Relaxed surfaces of Ba2Pt2In (C2/c)

Miller indices refer to the conventional cell with roughly a = 10.7 Å, b = 6.2 Å, c = 8.6 Å, beta = 103.0°. A slab's termination, or an adsorbate's site, needn't be the most stable one. Unless it was free, the lattice is the bulk crystal's, which may come from another functional.

A (11-1) slab with Ba4In beyond the crystal's formula (22 Ba, 10 In and 18 Pt atoms), relaxed in r2SCAN:
50
Lattice="6.1625 0 0 2.6018 18.7791 0 0 0 28.7499" pbc="T T F"
Ba 1.114 3.738 7.761
Pt 4.379 2.845 8.624
Ba 3.092 0.052 8.699
In 4.411 5.48 9.045
Ba 4.388 9.093 8.991
In 6.099 1.353 10.123
In 7.432 10.817 10.206
Ba 2.456 16.313 10.303
Ba 1.286 7.063 10.367
Pt 6.16 4.149 10.931
Ba 4.361 12.401 11.271
Pt 7.561 13.386 11.312
Ba 3.017 2.956 11.351
Pt 6.984 18.648 11.758
Pt 4.258 18.681 11.751
Pt 2.978 9.41 11.914
Pt 5.726 9.385 11.917
Ba 4.369 6.414 12.678
Ba 5.656 15.772 12.669
Pt 1.308 5.28 13.098
Pt 2.682 14.754 13.228
Ba 6.072 2.285 13.704
In 2.581 17.472 13.671
In 1.308 8.032 13.755
Ba 7.398 11.643 13.806
Ba 2.992 0.319 14.944
In 2.92 3.929 14.995
Ba 4.319 9.677 15.046
In 4.249 13.268 15.079
Pt 4.148 15.986 15.522
Pt 2.92 6.681 15.651
Ba 6.021 5.548 16.072
Ba 7.336 14.969 16.081
Pt 1.25 2.552 16.836
Pt 4.664 2.576 16.833
Pt 2.572 12.059 16.999
Pt 6.009 12.092 16.992
Ba 7.373 9.005 17.399
Pt 5.432 17.354 17.438
Ba 8.631 18.339 17.479
Pt 4.23 7.813 17.819
Ba 2.942 4.899 18.383
Ba 4.373 14.427 18.447
In 2.959 1.145 18.544
In 4.292 10.608 18.627
In 5.979 6.482 19.705
Ba 6.002 2.868 19.759
Pt 6.011 9.117 20.126
Ba 7.298 11.909 20.051
Ba 3.113 8.223 20.989

A (11-1) slab with Ba6In2 beyond the crystal's formula (22 Ba, 10 In and 16 Pt atoms), relaxed in r2SCAN:
48
Lattice="6.1625 0 0 2.6018 18.7791 0 0 0 28.7499" pbc="T T F"
Ba 0.824 3.876 7.879
Ba 5.657 18.723 8.852
Ba 4.342 9.092 8.995
In 4.249 5.463 9.101
In 6.146 1.337 10.12
In 7.409 10.809 10.213
Ba 2.437 16.283 10.295
Ba 1.215 7.064 10.366
Pt 6.057 4.117 10.859
Ba 3.028 2.998 11.298
Ba 4.345 12.41 11.251
Pt 7.54 13.368 11.319
Pt 4.288 18.687 11.783
Pt 7.043 18.676 11.766
Pt 2.941 9.407 11.944
Pt 5.689 9.403 11.933
Ba 4.316 6.424 12.704
Ba 5.659 15.79 12.674
Pt 1.273 5.235 13.047
Pt 2.679 14.75 13.224
Ba 6.081 2.282 13.681
In 2.592 17.462 13.673
In 1.289 8.007 13.774
Ba 7.38 11.623 13.795
Ba 3.01 0.338 14.955
In 2.939 3.954 14.976
Ba 4.31 9.679 15.069
In 4.238 13.278 15.077
Pt 4.151 15.991 15.526
Pt 2.955 6.726 15.702
Ba 6.074 5.537 16.046
Ba 7.333 14.95 16.076
Pt 1.287 2.554 16.806
Pt 4.701 2.558 16.817
Pt 2.542 12.053 16.967
Pt 5.949 12.064 16.984
Pt 5.453 17.372 17.431
Ba 7.362 8.963 17.452
Ba 8.647 18.331 17.499
Pt 4.333 7.845 17.89
Ba 3.013 4.897 18.384
In 2.982 1.153 18.537
Ba 4.393 14.457 18.455
In 4.245 10.625 18.63
In 6.141 6.498 19.649
Ba 6.049 2.869 19.755
Ba 7.335 12.017 19.898
Ba 3.404 8.085 20.871

A (11-1) slab with Ba6 beyond the crystal's formula (22 Ba, 8 In and 16 Pt atoms), relaxed in r2SCAN:
46
Lattice="6.1625 0 0 2.6018 18.7791 0 0 0 28.7499" pbc="T T F"
Ba 5.595 4.109 8.194
Ba 5.515 18.705 8.843
Ba 4.383 9.288 8.952
In 6.01 1.334 10.15
In 7.449 10.862 10.177
Ba 2.386 16.28 10.292
Ba 1.325 7.107 10.41
Pt 6.128 4.008 11.14
Ba 2.93 2.982 11.256
Ba 4.377 12.442 11.275
Pt 7.554 13.397 11.314
Pt 6.946 18.638 11.79
Pt 4.203 18.687 11.761
Pt 2.99 9.4 11.859
Pt 5.761 9.38 11.86
Ba 4.392 6.413 12.666
Ba 5.642 15.786 12.674
Pt 1.347 5.355 13.144
Pt 2.683 14.746 13.24
Ba 6.043 2.279 13.728
In 2.557 17.468 13.675
In 1.326 8.073 13.765
Ba 7.421 11.656 13.814
Ba 2.969 0.305 14.936
In 2.902 3.889 14.985
Ba 4.347 9.683 15.021
In 4.273 13.272 15.075
Pt 4.146 15.994 15.51
Pt 2.881 6.606 15.606
Ba 5.999 5.548 16.084
Ba 7.35 14.954 16.076
Pt 1.238 2.561 16.891
Pt 4.63 2.581 16.89
Pt 2.626 12.053 16.989
Pt 6.046 12.102 16.96
Pt 5.438 17.344 17.436
Ba 1.298 8.98 17.494
Ba 8.615 18.299 17.475
Pt 4.262 7.953 17.61
Ba 2.903 4.855 18.34
Ba 4.444 14.461 18.458
In 2.942 1.099 18.573
In 4.381 10.627 18.6
Ba 6.008 2.673 19.798
Ba 7.478 12.035 19.907
Ba 4.795 7.853 20.556

A (11-1) slab with Ba2 beyond the crystal's formula (10 Ba, 4 In and 8 Pt atoms), relaxed in r2SCAN:
22
Lattice="6.1625 0 0 1.3009 9.3895 0 0 0 26.6831" pbc="T T F"
Ba 5.905 2.486 7.889
In 2.85 4.035 9.126
Ba 2.74 0.089 9.293
Ba 5.958 5.615 10.231
Pt 2.981 6.575 10.284
Pt 1.174 2.507 10.74
Pt 4.553 2.528 10.738
Ba 7.279 8.985 11.653
Pt 4.302 7.931 12.201
In 2.899 1.266 12.649
Ba 2.85 4.843 12.778
Ba 5.931 2.872 13.905
In 5.882 6.449 14.034
Pt 5.78 9.174 14.482
Ba 2.803 8.12 15.03
Pt 1.445 5.208 15.943
Pt 4.228 5.188 15.945
Pt 5.8 1.14 16.399
Ba 2.823 2.1 16.452
Ba 6.041 7.626 17.391
In 5.931 3.68 17.557
Ba 2.876 5.23 18.794

A (11-1) slab with Ba2 beyond the crystal's formula (26 Ba, 12 In and 24 Pt atoms), relaxed in r2SCAN:
62
Lattice="9.4792 0 0 -1.6915 12.2083 0 0 0 31.4575" pbc="T T F"
Ba 1.434 6.679 7.986
In 3.46 3.841 9.207
Ba -1.04 9.917 9.215
In 2.688 9.9 9.239
Ba -0.125 3.078 9.286
Ba 5.378 0.972 9.904
Ba 4.773 7.102 10.105
Pt 6.085 3.967 10.192
Pt 5.307 10.198 10.211
Pt 1.78 5.314 10.797
Pt 1.445 8.022 10.785
Pt 2.27 1.907 10.907
Pt 0.997 11.463 10.886
Ba 8.191 6.228 11.581
Ba 8.968 0.127 11.82
Pt 7.605 2.909 12.11
Pt 6.779 9.036 12.148
In 0.762 3.409 12.742
Ba 4.348 3.936 12.686
In -0.051 9.492 12.669
Ba 3.521 10.1 12.695
In 5.562 7.29 13.938
Ba 2.797 0.668 13.993
In 6.409 1.215 13.996
Ba 1.954 6.742 13.956
Pt 8.265 7.703 14.58
Pt 9.122 1.547 14.706
Ba 7.601 4.475 15.049
Ba 6.729 10.544 15.127
Pt 4.806 2.703 15.742
Pt 4.453 5.424 15.715
Pt 3.966 8.804 15.716
Pt 3.602 11.531 15.741
Ba 0.839 9.792 16.331
Ba 1.658 3.652 16.409
Pt 0.137 6.58 16.752
Pt 0.994 0.424 16.878
In 3.698 0.838 17.519
Ba 7.306 1.385 17.502
In 2.85 6.912 17.462
Ba 6.462 7.459 17.464
In 8.498 4.718 18.715
Ba 4.911 4.191 18.771
Ba 4.047 10.236 18.763
In 7.619 10.843 18.789
Pt 1.655 5.219 19.348
Pt 0.788 11.3 19.309
Ba 0.291 8 19.638
Ba 1.068 1.9 19.876
Pt 6.99 6.22 20.551
Pt 6.571 8.873 20.571
Pt 7.814 0.105 20.673
Pt 7.48 2.814 20.66
Pt 2.26 10.137 21.247
Pt 3.175 4.161 21.266
Ba 4.486 1.025 21.352
Ba 3.882 7.155 21.554
Ba -0.095 5.049 22.171
Ba -0.871 10.419 22.242
In 4.88 10.436 22.219
In 5.799 4.286 22.251
Ba 7.826 1.448 23.471

A (11-1) slab (12 Ba, 6 In and 12 Pt atoms), relaxed in r2SCAN:
30
Lattice="6.1625 0 0 1.3009 9.3895 0 0 0 28.9169" pbc="T T F"
Ba 1.097 7.234 7.953
In 6.097 1.369 8.054
Ba 3.014 2.885 8.643
Pt 6.285 4.013 8.909
Pt 2.976 9.299 9.624
Pt 5.63 9.313 9.634
Ba 4.338 6.312 10.377
Pt 1.399 5.364 10.823
Ba 6.075 2.291 11.439
In 1.271 8.044 11.454
Ba 2.979 0.275 12.712
In 2.923 3.94 12.679
Pt 2.933 6.678 13.36
Ba 6.019 5.56 13.796
Pt 1.225 2.561 14.462
Pt 4.628 2.583 14.455
Ba 7.298 8.973 15.121
Pt 4.222 7.856 15.557
In 2.93 1.204 16.238
Ba 2.875 4.869 16.205
Ba 5.941 2.852 17.478
In 5.884 6.489 17.463
Pt 5.755 9.169 18.094
Ba 2.817 8.222 18.539
Pt 1.525 5.22 19.283
Pt 4.179 5.234 19.293
Pt 5.732 1.131 20.008
Ba 2.84 2.259 20.274
In 5.92 3.775 20.863
Ba 6.058 7.299 20.964

A (11-1) slab with Ba2In beyond the crystal's formula (12 Ba, 6 In and 10 Pt atoms), relaxed in r2SCAN:
28
Lattice="6.1625 0 0 1.3009 9.3895 0 0 0 28.7499" pbc="T T F"
Ba 1.179 3.568 7.741
Pt 4.409 2.73 8.59
Ba 4.46 9.21 8.823
In 4.499 5.372 9.034
In 6.13 1.343 10.18
Ba 1.352 7.036 10.325
Pt 6.222 4.141 10.938
Ba 3.063 2.953 11.34
Pt 5.72 9.33 11.904
Pt 2.989 9.367 11.91
Ba 4.386 6.404 12.656
Pt 1.322 5.282 13.106
Ba 6.085 2.278 13.721
In 1.312 8.022 13.74
Ba 3.005 0.293 15.029
In 2.916 3.94 15.01
Pt 2.906 6.68 15.644
Ba 6.004 5.557 16.094
Pt 1.239 2.595 16.84
Pt 4.671 2.631 16.846
Ba 7.328 9.008 17.41
Pt 4.168 7.82 17.812
Ba 2.876 4.926 18.425
In 2.959 1.229 18.57
In 5.891 6.589 19.716
Ba 5.93 2.752 19.927
Pt 5.982 9.231 20.16
Ba 3.048 8.394 21.009

A (11-1) slab with Ba4 beyond the crystal's formula (12 Ba, 4 In and 8 Pt atoms), relaxed in r2SCAN:
24
Lattice="6.1625 0 0 1.3009 9.3895 0 0 0 28.7499" pbc="T T F"
Ba 5.623 4.08 8.174
Ba 4.309 9.291 8.879
In 6.069 1.356 10.188
Ba 1.292 7.088 10.389
Pt 6.163 4.024 11.136
Ba 2.971 3 11.26
Pt 5.697 9.305 11.877
Pt 2.956 9.354 11.852
Ba 4.381 6.398 12.661
Pt 1.36 5.349 13.154
Ba 6.079 2.281 13.738
In 1.301 8.07 13.757
Ba 3.01 0.291 15.012
In 2.927 3.891 14.993
Pt 2.868 6.613 15.596
Ba 6.01 5.564 16.088
Pt 1.272 2.608 16.898
Pt 4.693 2.656 16.873
Ba 1.257 8.961 17.49
Pt 4.228 7.937 17.614
Ba 2.936 4.873 18.36
In 3.021 1.215 18.562
Ba 6.081 2.67 19.871
Ba 4.768 7.881 20.576

A (11-1) slab with Ba4In2 beyond the crystal's formula (12 Ba, 6 In and 8 Pt atoms), relaxed in r2SCAN:
26
Lattice="6.1625 0 0 1.3009 9.3895 0 0 0 28.7499" pbc="T T F"
Ba 0.864 3.756 7.877
Ba 4.413 9.092 8.942
In 4.311 5.417 9.089
In 6.164 1.309 10.188
Ba 1.257 7.021 10.326
Pt 6.088 4.082 10.861
Ba 3.051 2.971 11.307
Pt 5.74 9.35 11.911
Pt 2.996 9.35 11.942
Ba 4.331 6.406 12.694
Pt 1.27 5.222 13.044
Ba 6.074 2.261 13.699
In 1.308 7.99 13.752
In 2.92 3.971 14.998
Ba 3.015 0.31 15.051
Pt 2.958 6.739 15.706
Ba 6.06 5.555 16.056
Pt 1.232 2.611 16.807
Pt 4.651 2.612 16.839
Ba 7.339 8.99 17.443
Pt 4.302 7.88 17.889
Ba 2.971 4.94 18.424
In 2.926 1.263 18.562
In 6.079 6.544 19.661
Ba 5.978 2.869 19.808
Ba 3.364 8.205 20.872

A (11-1) slab with Ba4Pt4 beyond the crystal's formula (24 Ba, 10 In and 24 Pt atoms), relaxed in r2SCAN:
58
Lattice="9.4792 0 0 -1.6915 12.2083 0 0 0 28.9169" pbc="T T F"
Ba 5.688 12.019 7.925
In 1.508 0.328 7.962
Ba 6.785 6.102 8.065
Ba 2.252 3.819 8.575
Ba 1.558 9.48 8.603
Pt 4.099 0.346 8.862
Pt 3.652 6.633 8.93
Pt 9.228 1.638 9.62
Pt -1.473 10.723 9.621
Pt 8.772 4.235 9.805
Pt 8.275 8.095 9.862
Ba 6 2.647 10.271
Ba 5.241 8.796 10.415
Pt 3.826 11.521 10.836
Pt 4.756 5.374 10.956
Ba 1.448 6.515 11.266
Ba 2.315 0.414 11.368
In 7.383 5.957 11.493
In 6.442 12.057 11.493
Ba -0.155 3.163 12.732
In 3.421 3.743 12.679
In 2.613 9.836 12.683
Ba -0.973 9.34 12.76
Pt 6.173 4.126 13.346
Pt 5.336 10.217 13.385
Ba 5.491 0.915 13.772
Ba 4.619 7.009 13.816
Pt 2.351 1.864 14.444
Pt 1.85 5.264 14.457
Pt 1.512 7.956 14.46
Pt 1.01 11.356 14.473
Ba 9.041 0.097 15.145
Ba 8.221 6.211 15.101
Pt 7.504 3.003 15.532
Pt 6.667 9.094 15.571
In 0.748 3.384 16.234
Ba 4.335 3.88 16.157
In -0.06 9.477 16.238
Ba 3.516 10.057 16.185
In 6.398 1.163 17.424
In 5.458 7.262 17.424
Ba 2.738 0.597 17.549
Ba 1.913 6.705 17.651
Pt 8.084 7.846 17.961
Pt 9.014 1.699 18.081
Ba 7.599 4.424 18.502
Ba 6.84 10.573 18.645
Pt 4.565 5.125 19.055
Pt 4.069 8.985 19.112
Pt 4.834 2.497 19.296
Pt 3.612 11.582 19.297
Pt -0.29 6.587 19.987
Pt 0.953 0.665 20.055
Ba 1.803 3.74 20.314
Ba 1.11 9.401 20.342
Ba 6.056 7.118 20.852
In 3.544 0.684 20.955
Ba 7.152 1.201 20.992

A (11-1) slab with Ba6In5 beyond the crystal's formula (24 Ba, 14 In and 18 Pt atoms), relaxed in r2SCAN:
56
Lattice="9.4792 0 0 -1.6915 12.2083 0 0 0 28.7499" pbc="T T F"
Ba 2.894 5.698 7.591
Ba 2.314 11.091 7.661
In 2.572 2.084 8.035
Pt 1.694 8.157 8.678
Ba 8.069 9.011 8.819
Ba 8.783 2.972 8.939
In 5.222 2.26 8.998
In 4.37 8.465 9.106
In 1.442 0.185 10.131
In 0.485 6.278 10.225
Ba 6.295 5.7 10.338
Ba 5.531 11.812 10.323
Pt 4.134 0.518 10.915
Pt 3.271 6.628 10.985
Ba 2.537 3.498 11.331
Ba 1.676 9.582 11.384
Pt 9.252 1.62 11.874
Pt 8.86 4.356 11.923
Pt 8.34 7.856 11.913
Pt -1.46 10.563 11.89
Ba 6.133 2.633 12.665
Ba 5.273 8.748 12.669
Pt 4.578 5.503 13.124
Pt 3.706 11.648 13.091
Ba 2.241 0.406 13.714
In 7.29 5.896 13.736
Ba 1.394 6.491 13.727
In 6.434 12.013 13.745
Ba -0.138 3.152 15.036
In 3.457 3.753 15.005
Ba -0.982 9.275 15.023
In 2.601 9.87 15.014
Pt 5.313 10.263 15.626
Pt 6.185 4.118 15.659
Ba 5.45 0.925 16.085
Ba 4.618 7.018 16.081
Pt 1.552 7.91 16.837
Pt 1.032 11.411 16.827
Pt 2.33 1.938 16.875
Pt 1.872 5.203 16.86
Ba 9.046 0.06 17.419
Ba 8.215 6.184 17.365
Pt 7.449 3.04 17.835
Pt 6.62 9.138 17.764
Ba 4.36 3.954 18.426
Ba 3.596 10.067 18.412
In -0.073 9.489 18.525
In 0.661 3.373 18.618
In 5.521 7.301 19.644
Ba 2.799 0.586 19.81
In 6.36 1.298 19.752
Ba 1.822 6.755 19.931
Pt 8.197 7.609 20.072
In 9.011 1.474 20.715
Ba 7.577 4.675 21.088
Ba 6.997 10.068 21.159

A (11-1) slab with Ba2In3 beyond the crystal's formula (24 Ba, 14 In and 22 Pt atoms), relaxed in r2SCAN:
60
Lattice="6.1625 0 0 2.6018 18.7791 0 0 0 28.9169" pbc="T T F"
Ba 1.236 7.504 7.818
In 6.156 1.059 7.938
Ba 2.362 16.423 7.944
In 7.402 10.892 8.07
Ba 3.061 2.581 8.339
In 6.186 4.241 8.389
Ba 4.32 12.301 8.745
Pt 7.572 13.458 9.009
Pt 4.321 18.562 9.623
Pt 6.983 18.565 9.635
Pt 2.974 9.399 9.698
Pt 5.667 9.403 9.691
Ba 4.256 6.415 10.295
Ba 5.639 15.657 10.45
Pt 1.318 5.29 10.568
Pt 2.72 14.704 10.96
Ba 6.055 2.257 11.354
In 1.246 7.987 11.425
Ba 7.381 11.658 11.531
In 2.584 17.398 11.477
In 2.865 4.002 12.549
Ba 2.965 0.275 12.669
Ba 4.284 9.647 12.771
In 4.246 13.285 12.784
Pt 2.931 6.73 13.353
Pt 4.227 16.04 13.39
Ba 6.007 5.578 13.696
Ba 7.322 14.921 13.857
Pt 1.206 2.6 14.345
Pt 4.596 2.629 14.324
Pt 2.559 11.904 14.593
Pt 5.949 11.933 14.572
Ba 8.597 18.391 15.06
Ba 7.31 8.955 15.221
Pt 5.529 17.272 15.527
Pt 4.224 7.803 15.564
In 2.909 1.248 16.133
Ba 2.87 4.886 16.146
Ba 4.189 14.258 16.248
In 4.29 10.531 16.368
Ba 5.936 2.875 17.386
In 7.173 15.914 17.44
In 5.909 6.546 17.491
Ba 7.262 12.276 17.563
Pt 7.037 18.608 17.957
Pt 5.837 9.244 18.349
Ba 4.117 17.655 18.467
Ba 2.899 8.118 18.622
Pt 1.488 5.13 19.226
Pt 4.181 5.135 19.219
Pt 2.774 14.747 19.282
Pt 5.435 14.751 19.294
Pt 5.745 1.075 19.908
Ba 2.835 2.232 20.172
In 7.131 10.292 20.527
Ba 4.094 11.952 20.578
In 5.915 3.641 20.847
In 7.161 13.474 20.979
Ba 7.394 16.889 20.973
Ba 5.919 7.029 21.099

A (11-1) slab with Ba6Pt4 beyond the crystal's formula (14 Ba, 4 In and 12 Pt atoms), relaxed in r2SCAN:
30
Lattice="6.1625 0 0 1.3009 9.3895 0 0 0 28.9169" pbc="T T F"
Ba 6.043 1.435 7.394
Ba 1.056 6.935 7.966
Pt 6.103 4.182 8.975
Ba 2.966 3.053 9.107
Pt 2.979 9.345 9.536
Pt 5.644 9.325 9.532
Ba 4.323 6.483 10.383
Pt 1.409 5.408 10.915
Ba 6.057 2.269 11.412
In 1.265 8.116 11.4
Ba 2.969 0.299 12.727
In 2.92 3.944 12.717
Pt 2.918 6.693 13.346
Ba 5.997 5.577 13.803
Pt 1.206 2.553 14.464
Pt 4.648 2.591 14.453
Ba 7.321 8.956 15.114
Pt 4.236 7.84 15.571
In 2.934 1.2 16.2
Ba 2.885 4.845 16.19
Ba 5.959 2.874 17.504
In 5.889 6.417 17.517
Pt 5.746 9.125 18.002
Ba 2.832 8.05 18.534
Pt 1.51 5.208 19.385
Pt 4.176 5.188 19.381
Ba 2.888 2.09 19.81
Pt 5.914 0.962 19.942
Ba 6.099 7.598 20.951
Ba 5.973 3.709 21.523

A (11-1) slab with In2 beyond the crystal's formula (8 Ba, 6 In and 8 Pt atoms), relaxed in r2SCAN:
22
Lattice="6.1625 0 0 1.3009 9.3895 0 0 0 26.6831" pbc="T T F"
In 5.868 2.095 8.71
Ba 2.723 0.254 9.096
In 2.841 3.939 9.166
Ba 5.956 5.504 9.907
Pt 3.058 6.512 10.16
Pt 4.427 2.504 10.949
Pt 1.232 2.469 10.957
Ba 7.264 8.921 11.593
Pt 4.27 7.928 12.063
Ba 2.859 4.876 12.743
In 2.893 1.188 12.797
Ba 5.922 2.84 13.94
In 5.888 6.528 13.886
Pt 5.812 9.177 14.62
Ba 2.818 8.184 15.09
Pt 1.387 5.246 15.726
Pt 4.354 5.211 15.735
Pt 5.723 1.204 16.523
Ba 2.825 2.211 16.776
In 5.94 3.776 17.517
Ba 6.058 7.462 17.588
In 2.913 5.621 17.974

A (11-1) slab with Ba4In4 beyond the crystal's formula (12 Ba, 8 In and 8 Pt atoms), relaxed in r2SCAN:
28
Lattice="6.1625 0 0 1.3009 9.3895 0 0 0 28.7499" pbc="T T F"
Ba 1.491 4.207 7.628
In 4.62 2.788 8.148
Ba 4.412 9.156 8.896
In 4.604 5.559 9.02
In 6.212 1.447 10.201
Ba 1.367 7.128 10.375
Pt 6.212 4.192 10.905
Ba 3.066 3.013 11.347
Pt 1.714 0.01 11.909
Pt 5.771 9.387 11.899
Ba 4.388 6.448 12.669
Pt 1.308 5.285 13.092
Ba 6.078 2.271 13.708
In 1.324 8.029 13.764
Ba 3.011 0.301 15.042
In 2.904 3.932 14.986
Pt 2.92 6.676 15.658
Ba 6.003 5.513 16.081
Pt 1.213 2.562 16.841
Pt 4.62 2.574 16.851
Ba 7.324 8.948 17.403
Pt 4.179 7.769 17.845
Ba 2.861 4.834 18.375
In 2.877 1.125 18.549
In 5.787 6.402 19.73
Ba 5.978 2.806 19.854
In 5.77 9.173 20.602
Ba 2.737 7.755 21.122
